Relaxed surfaces of Sc2Fe3Ir (R-3m)

Miller indices refer to the conventional cell with roughly a = 4.9 Å, c = 12.7 Å. A slab's termination, or an adsorbate's site, needn't be the most stable one. Unless it was free, the lattice is the bulk crystal's, which may come from another functional.

A (10-11) slab with H added as an adsorbate (12 Fe, 1 H, 4 Ir and 8 Sc atoms, net moment 26.3 μB), relaxed in RPBE with the first 15 atoms held:
25
Lattice="5.1573 0 0 -0.2896 8.7591 0 0 0 23.1195" pbc="T T F"
Fe 1.089 8.018 6.338
Sc 1.261 2.238 6.847
Sc 3.613 6.522 6.818
Fe 2.597 0.006 8.247
Fe 1.078 6.536 8.228
Ir 5.146 0.002 8.253
Fe 3.814 2.207 8.284
Ir 2.475 4.349 8.265
Fe -0.135 4.357 8.271
Sc 1.162 2.213 9.81
Sc 3.606 6.597 9.827
Fe 3.808 0.76 10.32
Fe 1.06 5.133 10.299
Sc 3.705 3.68 10.809
Sc 0.972 8.055 10.792
Fe 1.06 3.684 12.33
Fe 2.271 5.865 12.345
Ir 2.401 1.54 12.352
Fe 5.011 1.533 12.355
Ir 4.877 5.89 12.403
Fe 3.518 8.117 12.363
Sc 3.627 3.678 13.779
Sc 1.037 8.038 13.856
Fe 3.44 6.647 14.296
H 2.303 7.357 15.353

A (10-11) slab with OH added as an adsorbate (12 Fe, 1 H, 4 Ir, 1 O and 8 Sc atoms, net moment 26.4 μB), relaxed in RPBE with the first 15 atoms held:
26
Lattice="5.1573 0 0 -0.2896 8.7591 0 0 0 23.1195" pbc="T T F"
Fe 1.089 8.018 6.338
Sc 1.261 2.238 6.847
Sc 3.613 6.522 6.818
Fe 2.597 0.006 8.247
Fe 1.078 6.536 8.228
Ir 5.146 0.002 8.253
Fe 3.814 2.207 8.284
Ir 2.475 4.349 8.265
Fe -0.135 4.357 8.271
Sc 1.162 2.213 9.81
Sc 3.606 6.597 9.827
Fe 3.808 0.76 10.32
Fe 1.06 5.133 10.299
Sc 3.705 3.68 10.809
Sc 0.972 8.055 10.792
Ir 2.401 1.541 12.349
Fe 1.065 3.687 12.331
Fe 2.277 5.866 12.335
Fe 5.01 1.536 12.35
Ir 4.877 5.895 12.413
Fe 3.516 8.114 12.354
Sc 3.644 3.673 13.776
Sc 1.013 8.071 13.884
Fe 3.464 6.632 14.32
O 2.116 7.459 15.554
H 1.745 6.826 16.19

A (10-11) slab (12 Fe, 4 Ir and 8 Sc atoms, net moment 27 μB), relaxed in RPBE with the first 15 atoms held:
24
Lattice="5.1573 0 0 -0.2896 8.7591 0 0 0 23.1195" pbc="T T F"
Fe 1.089 8.018 6.338
Sc 1.261 2.238 6.847
Sc 3.613 6.522 6.818
Fe 2.597 0.006 8.247
Fe 1.078 6.536 8.228
Ir 5.146 0.002 8.253
Fe 3.814 2.207 8.284
Ir 2.475 4.349 8.265
Fe -0.135 4.357 8.271
Sc 1.162 2.213 9.81
Sc 3.606 6.597 9.827
Fe 3.808 0.76 10.32
Fe 1.06 5.133 10.299
Sc 3.705 3.68 10.809
Sc 0.972 8.055 10.792
Fe 5.005 1.535 12.349
Fe 1.055 3.684 12.336
Ir 2.397 1.546 12.355
Fe 2.269 5.888 12.377
Ir 4.877 5.89 12.369
Fe 3.497 8.114 12.396
Sc 3.609 3.653 13.776
Sc 0.962 8.132 13.804
Fe 3.487 6.63 14.287

A (10-11) slab (18 Fe, 6 Ir and 12 Sc atoms, net moment 42.5 μB), relaxed in r2SCAN:
36
Lattice="5.1241 0 0 -0.2463 8.7284 0 0 0 27.1943" pbc="T T F"
Fe 1.12 7.978 7.582
Sc 1.298 2.249 8.104
Sc 3.619 6.464 8.062
Fe 2.587 0.001 9.47
Fe 3.818 2.183 9.518
Fe -0.1 4.341 9.517
Ir 2.487 4.331 9.527
Fe 1.105 6.519 9.464
Ir -0.237 8.724 9.519
Sc 3.627 6.565 11.05
Sc 1.181 2.2 11.057
Fe 3.779 0.756 11.547
Fe 1.081 5.114 11.544
Sc 1.004 8.029 12.048
Sc 3.7 3.659 12.062
Ir 2.44 1.498 13.598
Fe 4.998 1.499 13.609
Fe 1.096 3.683 13.597
Fe 2.319 5.867 13.585
Ir 4.877 5.868 13.597
Fe 3.535 8.047 13.597
Sc 3.617 3.706 15.133
Sc 0.942 8.064 15.146
Fe 3.538 6.609 15.648
Fe 1.111 2.252 15.65
Sc 3.69 0.8 16.144
Sc 1.012 5.165 16.138
Fe 1.088 0.846 17.731
Fe 2.293 3.025 17.677
Ir 4.83 3.035 17.667
Fe 3.499 5.182 17.676
Ir 2.183 7.37 17.675
Fe 4.73 7.365 17.725
Sc 3.698 0.901 19.133
Sc 0.894 5.116 19.091
Fe 0.826 8.116 19.612

A (10-11) slab with N added as an adsorbate (36 Fe, 12 Ir, 1 N and 24 Sc atoms, net moment 86.1 μB), relaxed in r2SCAN with the first 42 atoms held:
73
Lattice="4.8778 8.7284 0 -5.3704 8.7284 0 0 0 27.1943" pbc="T T F"
Fe -4.004 7.978 6.332
Fe 1.12 7.978 6.332
Sc -1.506 6.464 6.812
Sc -1.752 15.193 6.812
Sc -4.072 10.978 6.854
Sc 1.052 10.978 6.854
Fe 1.105 6.519 8.214
Fe -2.784 8.729 8.22
Fe 2.34 8.729 8.22
Fe 0.858 15.248 8.214
Fe -1.306 2.183 8.268
Ir -2.637 4.331 8.277
Fe -0.1 4.341 8.267
Ir -5.361 8.724 8.269
Ir -0.237 8.724 8.269
Fe -1.552 10.912 8.268
Ir -2.883 13.059 8.277
Fe -0.346 13.069 8.267
Sc 1.181 2.2 9.807
Sc -1.498 6.565 9.8
Sc 3.627 6.565 9.8
Sc 0.935 10.929 9.807
Fe 1.081 5.114 10.294
Fe -1.591 9.484 10.297
Fe 3.533 9.484 10.297
Fe 0.835 13.842 10.294
Sc -1.424 3.659 10.812
Sc -4.12 8.029 10.798
Sc 1.004 8.029 10.798
Sc -1.671 12.387 10.812
Fe 1.096 3.683 12.347
Fe -2.805 5.867 12.335
Ir -0.247 5.868 12.347
Fe 2.319 5.867 12.335
Fe -1.589 8.047 12.347
Fe 3.535 8.047 12.347
Ir -2.931 10.226 12.348
Ir 2.194 10.226 12.348
Fe 0.85 12.411 12.347
Ir -0.493 14.596 12.347
Fe -0.126 1.499 12.359
Fe -0.372 10.227 12.359
Sc -1.509 3.709 13.905
Sc -4.174 8.053 13.895
Sc 0.942 8.059 13.895
Sc -1.742 12.424 13.858
Fe 3.541 6.633 14.346
Fe 1.109 2.247 14.405
Fe -1.586 6.591 14.424
Fe 0.857 10.978 14.409
Sc 1.007 5.148 14.903
Sc -1.685 9.518 14.896
Sc 3.445 9.539 14.897
Sc 0.759 13.891 14.968
Fe -1.873 13.942 16.205
Ir -0.288 3.016 16.424
Ir -2.934 7.36 16.439
Ir 2.196 7.38 16.409
Fe -3.04 11.71 16.381
Ir -0.529 11.667 16.418
Fe -0.64 16.088 16.445
Fe -1.586 5.17 16.522
Fe -0.371 7.338 16.476
Fe -4.275 9.569 16.487
Fe 0.846 9.555 16.486
Fe 2.061 11.733 16.465
N -1.958 12.829 17.765
Sc 1.446 4.994 17.912
Sc -1.712 9.536 17.898
Sc 3.462 9.599 17.893
Sc -0.011 13.75 17.996
Fe -4.329 8.044 18.359
Fe 0.875 8.059 18.367

A (10-11) slab with N added as an adsorbate (36 Fe, 12 Ir, 1 N and 24 Sc atoms, net moment 87.1 μB), relaxed in r2SCAN with the first 42 atoms held:
73
Lattice="4.8778 8.7284 0 -5.3704 8.7284 0 0 0 27.1943" pbc="T T F"
Fe -4.004 7.978 6.332
Fe 1.12 7.978 6.332
Sc -1.506 6.464 6.812
Sc -1.752 15.193 6.812
Sc -4.072 10.978 6.854
Sc 1.052 10.978 6.854
Fe 1.105 6.519 8.214
Fe -2.784 8.729 8.22
Fe 2.34 8.729 8.22
Fe 0.858 15.248 8.214
Fe -1.306 2.183 8.268
Ir -2.637 4.331 8.277
Fe -0.1 4.341 8.267
Ir -5.361 8.724 8.269
Ir -0.237 8.724 8.269
Fe -1.552 10.912 8.268
Ir -2.883 13.059 8.277
Fe -0.346 13.069 8.267
Sc 1.181 2.2 9.807
Sc -1.498 6.565 9.8
Sc 3.627 6.565 9.8
Sc 0.935 10.929 9.807
Fe 1.081 5.114 10.294
Fe -1.591 9.484 10.297
Fe 3.533 9.484 10.297
Fe 0.835 13.842 10.294
Sc -1.424 3.659 10.812
Sc -4.12 8.029 10.798
Sc 1.004 8.029 10.798
Sc -1.671 12.387 10.812
Fe 1.096 3.683 12.347
Fe -2.805 5.867 12.335
Ir -0.247 5.868 12.347
Fe 2.319 5.867 12.335
Fe -1.589 8.047 12.347
Fe 3.535 8.047 12.347
Ir -2.931 10.226 12.348
Ir 2.194 10.226 12.348
Fe 0.85 12.411 12.347
Ir -0.493 14.596 12.347
Fe -0.126 1.499 12.359
Fe -0.372 10.227 12.359
Sc -1.508 3.695 13.868
Sc -4.192 8.07 13.891
Sc 0.948 8.082 13.907
Sc -1.759 12.434 13.875
Fe 1.103 2.241 14.384
Fe -1.585 6.607 14.395
Fe 3.533 6.619 14.397
Fe 0.862 10.971 14.415
Sc 1.017 5.194 14.863
Sc -1.707 9.534 14.941
Sc 0.762 13.884 14.877
Sc 3.448 9.526 14.986
Ir -0.291 3.099 16.35
Fe -1.636 5.179 16.435
Ir -2.954 7.297 16.401
Ir 2.174 7.364 16.436
Fe -4.232 9.567 16.423
Ir -0.559 11.725 16.416
Fe 2.069 11.728 16.425
Fe -3.089 11.777 16.373
Fe -1.864 13.899 16.412
Fe -0.413 7.382 16.53
Fe 0.816 9.575 16.522
Fe -0.643 16.059 16.495
Sc 0.924 5.165 17.827
Sc 0.627 13.663 17.85
Sc -1.991 9.622 18.011
Sc 4.089 9.866 18.097
Fe 0.903 8.106 18.401
Fe -4.228 7.751 18.467
N -4.084 9.564 18.463

A (10-11) slab with O added as an adsorbate (36 Fe, 12 Ir, 1 O and 24 Sc atoms, net moment 86.6 μB), relaxed in r2SCAN with the first 42 atoms held:
73
Lattice="4.8778 8.7284 0 -5.3704 8.7284 0 0 0 27.1943" pbc="T T F"
Fe -4.004 7.978 6.332
Fe 1.12 7.978 6.332
Sc -1.506 6.464 6.812
Sc -1.752 15.193 6.812
Sc -4.072 10.978 6.854
Sc 1.052 10.978 6.854
Fe 1.105 6.519 8.214
Fe -2.784 8.729 8.22
Fe 2.34 8.729 8.22
Fe 0.858 15.248 8.214
Fe -1.306 2.183 8.268
Ir -2.637 4.331 8.277
Fe -0.1 4.341 8.267
Ir -5.361 8.724 8.269
Ir -0.237 8.724 8.269
Fe -1.552 10.912 8.268
Ir -2.883 13.059 8.277
Fe -0.346 13.069 8.267
Sc 1.181 2.2 9.807
Sc -1.498 6.565 9.8
Sc 3.627 6.565 9.8
Sc 0.935 10.929 9.807
Fe 1.081 5.114 10.294
Fe -1.591 9.484 10.297
Fe 3.533 9.484 10.297
Fe 0.835 13.842 10.294
Sc -1.424 3.659 10.812
Sc -4.12 8.029 10.798
Sc 1.004 8.029 10.798
Sc -1.671 12.387 10.812
Fe 1.096 3.683 12.347
Fe -2.805 5.867 12.335
Ir -0.247 5.868 12.347
Fe 2.319 5.867 12.335
Fe -1.589 8.047 12.347
Fe 3.535 8.047 12.347
Ir -2.931 10.226 12.348
Ir 2.194 10.226 12.348
Fe 0.85 12.411 12.347
Ir -0.493 14.596 12.347
Fe -0.126 1.499 12.359
Fe -0.372 10.227 12.359
Sc -1.508 3.701 13.881
Sc -4.193 8.068 13.897
Sc 0.949 8.068 13.894
Sc -1.749 12.431 13.883
Fe 1.112 2.252 14.394
Fe -1.594 6.61 14.393
Fe 3.537 6.607 14.396
Fe 0.867 10.979 14.411
Sc 1.012 5.167 14.87
Sc -1.686 9.529 14.901
Sc 0.764 13.893 14.892
Sc 3.439 9.53 14.959
Ir -0.286 3.045 16.389
Fe -1.627 5.188 16.421
Ir 2.175 7.351 16.413
Fe -3.062 11.741 16.421
Ir -0.531 11.754 16.423
Fe 2.053 11.76 16.438
Fe -1.858 13.903 16.43
Ir -2.949 7.365 16.463
Fe -0.405 7.357 16.471
Fe -4.26 9.573 16.459
Fe 0.833 9.562 16.492
Fe -0.633 16.072 16.462
Sc 0.886 5.1 17.825
Sc -1.686 9.587 17.903
Sc 0.674 13.882 17.855
Sc 3.507 9.623 18.102
Fe 0.82 8.076 18.357
Fe -4.326 8.172 18.428
O 4.656 8.968 19.419

A (10-11) slab (36 Fe, 12 Ir and 24 Sc atoms, net moment 86.1 μB), relaxed in r2SCAN with the first 42 atoms held:
72
Lattice="4.8778 8.7284 0 -5.3704 8.7284 0 0 0 27.1943" pbc="T T F"
Fe -4.004 7.978 6.332
Fe 1.12 7.978 6.332
Sc -1.506 6.464 6.812
Sc -1.752 15.193 6.812
Sc -4.072 10.978 6.854
Sc 1.052 10.978 6.854
Fe 1.105 6.519 8.214
Fe -2.784 8.729 8.22
Fe 2.34 8.729 8.22
Fe 0.858 15.248 8.214
Fe -1.306 2.183 8.268
Ir -2.637 4.331 8.277
Fe -0.1 4.341 8.267
Ir -5.361 8.724 8.269
Ir -0.237 8.724 8.269
Fe -1.552 10.912 8.268
Ir -2.883 13.059 8.277
Fe -0.346 13.069 8.267
Sc 1.181 2.2 9.807
Sc -1.498 6.565 9.8
Sc 3.627 6.565 9.8
Sc 0.935 10.929 9.807
Fe 1.081 5.114 10.294
Fe -1.591 9.484 10.297
Fe 3.533 9.484 10.297
Fe 0.835 13.842 10.294
Sc -1.424 3.659 10.812
Sc -4.12 8.029 10.798
Sc 1.004 8.029 10.798
Sc -1.671 12.387 10.812
Fe 1.096 3.683 12.347
Fe -2.805 5.867 12.335
Ir -0.247 5.868 12.347
Fe 2.319 5.867 12.335
Fe -1.589 8.047 12.347
Fe 3.535 8.047 12.347
Ir -2.931 10.226 12.348
Ir 2.194 10.226 12.348
Fe 0.85 12.411 12.347
Ir -0.493 14.596 12.347
Fe -0.126 1.499 12.359
Fe -0.372 10.227 12.359
Sc -1.505 3.705 13.883
Sc -4.18 8.063 13.896
Sc 0.945 8.063 13.895
Sc -1.752 12.433 13.882
Fe 1.112 2.251 14.401
Fe -1.585 6.608 14.4
Fe 3.539 6.609 14.4
Fe 0.866 10.979 14.401
Sc 1.014 5.165 14.886
Sc -1.68 9.529 14.897
Sc 3.444 9.529 14.9
Sc 0.767 13.892 14.887
Ir -0.29 3.033 16.418
Fe -1.619 5.18 16.429
Ir -2.935 7.366 16.429
Ir 2.188 7.367 16.429
Fe -3.073 11.75 16.428
Ir -0.535 11.761 16.419
Fe 2.051 11.75 16.433
Fe -1.865 13.908 16.429
Fe -0.39 7.362 16.48
Fe -4.276 9.573 16.49
Fe 0.846 9.572 16.485
Fe -0.636 16.09 16.482
Sc 0.903 5.115 17.84
Sc 0.655 13.849 17.842
Sc -1.666 9.634 17.888
Sc 3.462 9.634 17.893
Fe -4.288 8.122 18.37
Fe 0.835 8.115 18.366
